Relaxed structures: Ni3Al4 with Ga on 10 of 32 Al sites

The cell and atoms relaxed within their starting symmetry. The learned potential PET-MAD chose the sites of any additives.

The crystal (Al22Ga10Ni24), relaxed in r2SCAN:
{"group": "I-4", "cell": {"a": 11.317, "c": 11.305}, "sites": [["Al", "4e", 0, 0, 0.1321], ["Al", "4f", 0, 0.5, 0.1173], ["Al", "4f", 0, 0.5, 0.6163], ["Al", "8g", 0, 0.2502, 0.3752], ["Al", "8g", 0.0005, 0.2505, 0.8754], ["Al", "8g", 0.0072, 0.7497, 0.6249], ["Al", "8g", 0.2427, 0.2502, 0.1248], ["Ga", "4e", 0, 0, 0.3613], ["Ga", "8g", 0.0136, 0.2503, 0.1247], ["Ga", "8g", 0.2367, 0.7504, 0.6247], ["Ni", "8g", 0.1176, 0.1231, 0.507], ["Ni", "8g", 0.1179, 0.8731, 0.0072], ["Ni", "8g", 0.118, 0.6268, 0.2425], ["Ni", "8g", 0.1185, 0.3759, 0.7433], ["Ni", "8g", 0.1311, 0.6314, 0.0009], ["Ni", "8g", 0.1318, 0.8675, 0.2482]]}
